Relaxed structures: amorphous Si39Mg35B26 oxide

A learned potential made each cell by melting and quenching, and DFT then relaxed it at 0 K.

A cell of the glass, with its volume free (B10Mg14O59Si15), relaxed in r2SCAN+rVV10:
98
Lattice="10.7343 0 0 0 10.7343 0 0 0 10.7343" pbc="T T T"
O 3.758 5.054 0.072
B 8.191 5.734 0.105
O 1.371 5.372 0.287
B 8.624 9.146 0.381
Si 0.649 9.654 0.641
B 2.634 5.516 0.708
O 1.208 8.139 0.849
Mg 10.383 5.576 1.205
O 8.461 6.345 1.336
Mg 5.082 6.475 1.293
O 7.352 1.976 1.436
B 0.893 3.118 1.527
O 10.459 3.623 1.489
O 5.893 8.279 1.6
O 8.244 9.541 1.649
O 2.018 2.582 1.672
O 2.949 6.353 1.805
O 0.762 10.372 2.088
Si 1.68 7.358 2.217
O 9.799 1.249 2.433
Si 7.038 8.828 2.581
B 0.182 0.668 2.785
Mg 7.943 0.717 2.785
O 6.198 5.56 2.776
Si 7.72 6.113 2.807
O 0.473 6.455 2.783
Mg 2.868 1.503 3.101
Mg 9.226 3.113 3.113
O 2.218 8.451 3.196
O 7.748 7.613 3.433
O 8.714 5.076 3.523
O 6.783 10.071 3.542
O 3.813 10.688 3.568
O 0.981 1.145 3.86
O 0.091 3.653 4.241
Si 3.157 9.338 4.153
O 8.264 1.934 4.323
Mg 10.449 5.566 4.364
O 2.605 2.85 4.634
O 4.372 8.385 4.595
Mg 5.975 4.957 4.704
Si 0.98 2.484 4.833
Mg 5.577 10.113 4.997
O 4.131 4.94 5.325
O 2.151 9.706 5.393
Si 7.588 2.265 5.737
O 7.2 3.848 5.714
O 6.357 1.166 5.836
Si 3.512 3.561 5.884
O 6.24 6.54 5.888
Mg 4.273 6.938 5.912
O 10.007 6.109 6.158
O 0.683 2.153 6.374
O 4.458 2.41 6.386
O 1.177 7.565 6.431
O 4.488 10.675 6.595
Mg 8.038 5.493 6.706
B 6.661 7.597 6.698
O 5.935 8.789 6.697
B 5.204 1.238 6.772
Si 2.066 8.904 6.787
O 8.581 1.985 7.05
O 2.423 3.922 7.027
B 0.014 6.952 6.954
O 3.606 8.484 7.236
B 4.765 9.46 7.343
O 7.738 7.343 7.448
Si 1.339 2.914 7.684
O 1.358 9.853 7.874
O 5.661 1.34 8.146
O 8.31 10.197 8.09
Si 8.818 0.921 8.274
O 7.678 4.412 8.303
O 10.448 7.157 8.275
O 2.059 1.711 8.542
O 0.334 3.855 8.517
O 5.126 5.158 8.577
O 2.663 6.223 8.618
Mg 8.865 8.415 8.562
O 10.404 0.975 8.681
Si 1.162 0.386 8.843
O 5.094 9.795 8.759
B 5.606 0.325 9.007
Mg 9.249 3.611 9.089
Mg 0.878 5.724 9.105
Si 6.431 4.517 9.284
Si 4.001 6.026 9.409
O 8.296 1.835 9.616
O 6.127 3.171 10.129
O 4.698 7.266 10.16
O 6.119 0.473 10.303
O 9.31 5.246 10.255
O 7.83 8.494 10.258
O 1.48 10.572 10.34
Mg 5.864 8.773 10.358
O 6.879 5.582 10.509
Si 6.968 1.876 10.644
O 9.912 9.46 10.705

A cell of the glass, with its volume free (B10Mg14O61Si16), relaxed in r2SCAN+rVV10:
101
Lattice="10.6057 0 0 0 10.6057 0 0 0 10.6057" pbc="T T T"
O 0.546 2.742 0.014
Si 0.065 4.29 0.09
O 3.375 6.977 0.088
O 8.715 7.362 0.179
O 4.128 3.879 0.597
B 7.638 8.075 0.647
O 10.441 9.363 0.809
O 2.689 1.35 0.884
O 2.267 9.532 0.904
B 1.043 8.874 0.975
O 1.139 7.467 1.23
Si 7.244 1.571 1.413
B 2.385 0.153 1.511
Mg 5.763 4.786 1.497
O 7.695 4.932 1.452
O 8.626 2.425 1.578
O 6.026 2.591 1.598
O 10.22 4.528 1.64
Mg 9.658 7.718 1.988
O 7.678 8.364 1.999
Mg 4.159 2.531 2.13
Si 8.769 3.956 2.126
Mg 3.98 7.845 2.086
O 5.159 9.3 2.29
O 7.304 0.302 2.405
O 5.05 6.331 2.676
Si 6.648 9.486 2.748
O 2.175 0.181 2.846
O 3.095 3.548 3.484
O 2.768 8.127 3.63
O 0.311 9.037 3.557
O 4.447 1.396 3.784
O 8.662 3.93 3.767
O 9.811 6.907 3.751
Si 1.889 9.449 3.82
O 6.164 4.578 4.057
Si 5.439 6.02 4.2
O 6.749 2.066 4.263
B 10.594 7.852 4.312
O 7.031 9.252 4.334
Mg 2.531 1.663 4.351
B 5.457 1.536 4.641
Si 7.307 3.584 4.612
O 0.704 1.927 4.714
Si 3.001 4.348 4.859
O 4.057 5.671 5.044
O 6.363 7.066 5.035
O 1.638 5.158 5.189
B 7.177 8.179 5.163
O 2.282 10.245 5.179
Mg 2.469 7.012 5.421
Mg 10.28 5.633 5.463
O 0.57 7.704 5.508
O 5.423 1.225 5.979
Si 10.481 2.024 6.048
O 3.132 3.285 6.129
O 9.249 0.946 6.175
Mg 7.382 1.497 6.212
O 7.493 3.494 6.182
O 8.148 8.314 6.161
O 10.176 3.61 6.427
O 8.704 5.985 6.641
Si 2.401 9.652 6.722
O 3.043 8.241 6.776
Mg 9.583 9.694 6.869
Mg 1.425 4.023 7.099
Mg 4.101 1.901 7.208
B 8.474 7.214 7.179
O 0.892 1.812 7.392
O 0.884 9.956 7.372
O 2.914 0.388 7.546
Mg 8.702 4.287 7.583
O 0.766 5.828 7.562
O 9.817 7.741 7.882
B 1.41 0.612 7.968
B 0.342 6.922 8.142
O 7.239 1.764 8.203
O 7.47 7.333 8.258
O 6.362 9.941 8.36
B 6.565 2.933 8.673
O 4.927 7.701 8.712
O 8.871 10.224 8.749
O 5.16 2.778 8.791
Si 6.384 8.383 8.846
O 7.19 4.055 8.909
O 3.936 5.164 8.861
Si 7.478 0.356 9.053
O 2.739 2.817 9.19
O 0.991 7.476 9.312
O 1.336 0.566 9.39
Si 4.045 3.723 9.635
O 9.599 4.715 9.593
Mg 9.807 8.761 9.647
Si 4.592 6.442 9.66
Mg 7.823 5.536 10.142
Si 1.791 1.876 10.162
O 6.691 8.603 10.449
O 7.214 0.855 10.542
O 1.463 5.14 10.53
O 5.862 5.987 10.496
Si 1.767 6.695 10.529

A cell of the glass, with its volume free (B10Mg13O58Si15), relaxed in r2SCAN+rVV10:
96
Lattice="10.5932 0 0 0 10.5932 0 0 0 10.5932" pbc="T T T"
O 4.401 9.424 0.047
Si 4.566 2.213 0.058
Si 10.095 3.404 0.14
B 7.686 4.684 0.068
O 5.762 7.195 0.435
Si 1.063 6 0.637
O 0.256 7.402 0.603
Si 9.57 8.376 0.621
Si 9.113 0.702 0.915
O 0.053 4.719 0.902
O 10.176 1.981 1.015
Mg 1.568 1.448 1.108
O 9.972 9.919 1.117
Si 5.025 8.422 1.183
O 7.189 4.76 1.302
O 2.186 10.169 1.308
Mg 5.975 0.583 1.438
O 5.01 2.338 1.611
O 8.494 7.803 1.636
O 7.842 0.761 1.856
O 2.035 6.054 1.93
O 6.079 9.304 1.982
O 3.839 7.934 2.182
Mg 7.6 6.353 2.563
O 1.949 2.337 2.747
Mg 6.322 3.657 2.769
Mg 7.829 9.263 2.867
Si 2.718 7.048 3.008
O 4.565 4.472 3.202
O 4.416 0.63 3.351
Mg 3.826 2.614 3.384
Mg 2.949 9.867 3.394
O 10.008 1.78 3.6
O 7.533 4.856 3.789
O 1.797 8.112 3.801
Si 1.021 1.744 3.945
O 9.151 10.156 3.989
B 5.491 0.917 4.129
O 7.668 7.723 4.113
O 1.406 0.207 4.221
B 9.264 0.868 4.29
O 5.916 2.209 4.273
B 4.41 5.223 4.312
O 3.46 6.293 4.265
B 8.412 4.94 4.799
O 6.183 10.447 4.764
O 4.172 9.066 4.898
Mg 0.393 9.194 4.899
B 8.664 7.409 5.021
O 9.064 6.09 5.178
O 1.119 2.688 5.256
B 5.387 9.374 5.281
O 8.677 1.19 5.514
O 3.476 2.623 5.509
O 8.772 3.83 5.5
O 5.034 5.009 5.488
Mg 2.936 7.77 5.838
O 9.322 8.358 5.757
Mg 7.96 9.83 5.903
B 2.251 2.756 6.05
Mg 5.37 3.117 6.108
O 6.169 8.838 6.327
Si 8.546 2.57 6.411
O 1.631 9.09 6.526
O 7.095 2.509 7.113
Mg 4.155 5.587 7.113
O 2.3 6.108 7.064
O 4.419 7.508 7.118
B 5.627 8 7.303
O 1.921 2.974 7.393
O 9.754 2.513 7.506
O 4.672 3.748 7.85
O 7.856 10.333 7.807
Si 0.462 3.345 8.005
O 0.147 4.941 7.995
Si 1.141 9.106 8.042
O 10.482 10.135 8.244
Si 1.245 6.133 8.257
O 0.613 7.616 8.429
O 6.402 7.703 8.419
Mg 7.126 1.376 8.689
Si 9 9.993 8.853
B 4.604 4.303 9.042
O 4.837 5.696 9.091
O 2.243 9.635 9.159
O 0.574 2.953 9.604
Si 6.116 6.59 9.561
O 7.394 5.595 9.67
O 8.904 8.642 9.747
O 1.811 5.807 9.803
O 8.696 0.686 9.909
O 5.79 1.369 10.035
O 4.234 3.713 10.204
O 8.567 3.642 10.28
O 3.199 1.267 10.411
Si 2.965 10.165 10.496

A cell of the glass, with its volume free (B10Mg14O59Si15), relaxed in r2SCAN+rVV10:
98
Lattice="10.5294 0 0 0 10.5294 0 0 0 10.5294" pbc="T T T"
O 4.239 1.91 0.454
O 8.123 2.701 0.554
O 0.969 7.239 0.711
O 3.554 7.601 0.652
Si 10.063 7.989 0.737
O 8.774 7.062 0.796
B 9.192 1.613 0.884
Mg 8.618 5.147 0.969
Mg 5.09 6.139 1.123
Si 0.614 3.541 1.225
Si 7.022 10.521 1.475
B 4.886 1.963 1.619
O 10.258 2.2 1.579
O 3.656 5.065 1.58
Si 2.236 7.697 1.618
O 8.429 0.733 1.921
O 6.035 1.246 1.914
O 10.287 4.737 1.93
O 10.161 9.011 2.018
O 2.021 9.31 2.022
O 7.001 4.668 2.234
O 1.89 3.146 2.287
O 6.828 9.207 2.393
B 0.726 9.751 2.405
Mg 7.465 2.748 2.569
O 4.528 2.81 2.625
Si 3.307 3.919 2.566
O 6.068 6.991 2.715
B 5.783 8.392 2.823
O 2.14 6.926 3.033
O 4.584 8.796 3.148
O 0.594 0.246 3.223
Si 7.067 5.828 3.408
O 8.556 6.224 3.66
Mg 3.158 9.898 3.68
Mg 9.17 0.394 3.843
Mg 10.19 5.25 3.809
Mg 1.255 2.011 3.939
O 3.088 4.363 4.138
O 8.415 2.308 4.225
O 3.02 1.184 4.395
Si 1.99 7.275 4.627
O 0.139 3.577 4.73
O 5.307 0.692 4.799
O 6.24 5.352 4.761
O 2.036 8.839 4.905
O 7.862 10.104 5.039
B 4.146 1.381 5.132
O 0.579 6.564 5.091
B 3.493 5.134 5.157
Si 9.571 2.568 5.371
O 3.187 6.424 5.375
O 10.398 1.145 5.463
Si 6.635 0.343 5.742
O 4.309 4.464 6.135
Mg 0.874 10.038 6.2
O 4.159 2.121 6.285
Si 5.902 5.053 6.304
O 8.656 6.523 6.457
Si 10.235 6.877 6.545
O 6.955 1.674 6.621
O 10.284 8.487 6.68
O 8.937 3.115 6.8
B 3.545 3.228 6.766
Mg 8.18 8.743 6.804
O 6.152 9.819 6.871
O 6.828 4.054 7.119
O 5.624 6.313 7.24
O 2.651 10.239 7.223
B 7.556 2.77 7.261
O 2.556 3.489 7.522
Mg 4.457 9.832 7.618
Mg 8.882 5.002 7.722
O 0.229 5.801 7.655
O 8.501 10.297 8.067
O 0.49 0.086 8.348
O 7.268 7.948 8.382
Si 5.904 7.157 8.579
Mg 6.815 0.522 8.672
O 7.569 2.433 8.742
Mg 1.624 4.769 8.7
O 4.562 8.17 8.713
Si 2.017 10.285 8.7
O 4.875 0.689 8.989
O 2.912 6.145 9.024
Si 9.639 10.333 9.151
O 2.147 8.802 9.356
Si 3.206 7.583 9.506
O 8.417 4.511 9.59
O 2.629 0.807 9.758
B 8.042 3.227 9.767
B 3.965 1.125 9.87
O 9.727 8.883 9.94
O 6.068 6.587 10.087
O 9.537 0.934 10.256
O 0.994 3.827 10.262
Mg 7.572 8.147 10.258
O 6.973 10.044 10.489

A cell of the glass, with its volume free (B10Mg13O58Si15), relaxed in r2SCAN+rVV10:
96
Lattice="10.7772 0 0 0 10.7772 0 0 0 10.7772" pbc="T T T"
Si 10.351 1.609 0.16
O 6.263 4.34 0.283
O 6.219 7.088 0.351
Si 1.521 10.219 0.415
B 5.871 0.99 0.814
Mg 10.03 8.184 0.762
Mg 1.44 3.906 0.9
O 2.579 0.469 1.073
Si 3.311 1.923 1.123
Si 6.25 5.672 1.202
O 6.606 0.02 1.437
O 4.844 1.593 1.458
Si 3.555 6.545 1.531
O 0.811 9.246 1.518
O 10.647 1.611 1.774
O 2.234 5.598 1.893
O 4.859 5.712 2.035
O 7.602 5.589 2.054
O 3.37 7.979 2.105
O 2.693 2.901 2.243
O 9.55 6.99 2.234
O 0.358 4.551 2.619
B 8.332 6.58 2.633
O 8.883 0.384 2.682
B 9.643 1.505 2.691
B 1.19 5.662 2.786
Si 7.317 0.037 2.881
Mg 1.858 8.55 3.096
O 9.415 2.558 3.523
O 7.25 9.361 3.566
O 1.071 6.638 3.705
O 6.589 1.173 3.773
O 7.848 7.116 3.837
Si 10.457 3.746 3.938
B 8.176 8.483 4.046
Mg 2.795 3.28 4.333
Mg 9.935 6.761 4.445
O 9.358 8.713 4.631
O 0.903 3.127 4.754
O 9.65 4.838 4.765
O 2.197 8.633 5.053
Si 6.876 1.433 5.338
O 7.287 2.986 5.627
Mg 1.877 6.743 5.619
O 3.097 1.984 5.718
O 0.917 0.015 5.821
O 8.166 0.56 5.761
O 2.945 5.143 5.758
B 6.572 4.134 6.022
O 5.215 4.062 6.081
O 5.591 1.036 6.182
Mg 10.345 9.169 6.22
Si 2.111 9.782 6.196
O 0.035 7.025 6.281
Mg 1.035 1.951 6.359
O 7.365 5.142 6.364
Mg 9.003 3.976 6.466
Si 4.067 1.13 6.66
O 3.525 10.366 6.672
Si 4.154 5.071 6.853
O 9.841 2.157 7.05
Si 8.918 0.819 7.2
B 9.926 6.467 7.215
O 4.812 6.484 7.281
Mg 6.961 6.618 7.522
O 8.852 7.271 7.533
O 1.412 9.004 7.492
O 10.075 5.177 7.662
O 9.527 10.177 7.654
O 1.623 2.8 8.119
O 7.689 1.079 8.235
O 4.033 1.685 8.197
O 3.737 4.33 8.301
Si 3.093 2.877 8.771
O 2.239 7.002 8.788
Mg 8.923 8.734 8.842
Mg 0.332 4.075 8.866
O 6.472 5.456 9.013
O 6.603 8.089 9.029
Si 1.421 8.417 8.998
O 7.588 3.396 9.311
Mg 5 6.805 9.25
Si 7.562 1.811 9.646
O 10.734 8.183 9.623
B 6.765 4.412 9.759
B 2.361 6.112 9.842
O 2.275 9.347 10.027
O 1.484 5.165 10.109
O 6.173 1.379 10.326
B 7.067 7.888 10.303
O 0.392 0.321 10.381
O 3.056 2.735 10.447
O 0.059 3.055 10.493
O 8.782 1.387 10.622
O 3.526 6.385 10.628
O 8.267 8.369 10.697

A cell of the glass, with its volume free (B10Mg14O59Si15), relaxed in r2SCAN+rVV10:
98
Lattice="10.4673 0 0 0 10.4673 0 0 0 10.4673" pbc="T T T"
O 8.862 9.458 0.001
Mg 7.916 0.752 0.099
Mg 9.664 3.803 0.154
O 2.62 9.407 0.39
O 3.078 6.743 0.475
B 7.775 8.857 0.525
O 3.282 4.216 0.647
O 7.704 7.549 0.744
Mg 9.796 7.571 0.699
O 6.683 9.721 0.9
B 5.526 8.977 0.969
Mg 6.936 5.854 1.076
O 0.536 0.101 1.474
Si 3.611 5.582 1.513
Si 1.63 9.393 1.683
O 5.172 5.52 1.821
O 0.915 7.982 1.837
O 9.643 6.008 1.946
O 8.55 1.215 1.998
O 9.576 3.658 2.092
O 4.913 8.631 2.148
B 8.992 4.863 2.312
Si 9.75 0.303 2.509
O 7.637 4.81 2.72
O 2.675 5.793 2.843
O 9.041 9.35 2.926
O 2.638 9.729 2.962
O 5.833 2.36 3.162
Mg 8.062 2.722 3.235
Mg 0.58 6.545 3.224
Si 4.138 9.341 3.376
B 4.919 1.527 3.623
Mg 5.744 4.433 3.585
O 5.2 0.086 3.806
O 0.08 0.754 3.85
O 3.603 1.738 3.994
O 3.568 4.052 4.202
B 3.276 5.482 4.191
B 2.879 2.877 4.27
O 8.378 7.321 4.32
O 4.612 6.029 4.38
Si 9.258 8.684 4.406
O 0.326 8.247 4.502
O 1.573 2.828 4.629
O 3.954 8.34 4.653
Si 0.241 1.925 4.945
O 9.347 2.754 4.906
O 10.376 5.426 4.889
O 6.192 7.681 4.977
Mg 6.559 9.639 5.038
O 6.895 3.621 5.132
O 2.336 6.123 5.138
B 7.377 6.93 5.168
B 4.832 7.185 5.154
Mg 2.019 8.226 5.334
O 8.475 9.62 5.524
Mg 8.784 4.48 5.665
Si 0.996 5.716 6.006
O 7.502 5.978 6.073
O 0.507 1.189 6.389
Si 6.188 3.405 6.541
O 2.414 9.698 6.491
O 4.421 7.028 6.591
O 4.968 4.446 6.736
O 5.655 1.88 6.771
O 5.717 9.735 6.761
O 0.843 7.152 6.876
O 1.364 4.664 7.203
Si 1.286 0.076 7.259
Mg 4.022 8.89 7.364
O 9.512 4.821 7.56
Si 4.856 5.802 7.641
Mg 8.42 9.67 7.563
Si 5.795 0.565 7.721
O 7.208 3.68 7.796
O 0.105 9.528 7.829
O 8.808 7.777 7.886
B 0.248 4.544 8.095
Mg 7.911 6.04 8.07
Si 10.401 7.874 8.07
O 4.339 0.408 8.529
O 1.983 0.808 8.528
O 6.047 6.274 8.545
O 7.156 0.424 8.566
B 3.245 1.251 8.743
O 3.015 7.859 8.683
O 3.725 5.151 8.756
O 3.41 2.523 9.149
Mg 1.941 6.019 9.242
Si 7.227 3.658 9.43
O 0.59 4.42 9.408
O 0.391 7.261 9.478
Si 4.067 3.848 9.734
O 5.659 3.564 9.928
O 8.224 2.539 9.993
O 7.943 5.001 10.015
Si 3.401 8.167 10.186
O 4.987 8.54 10.273
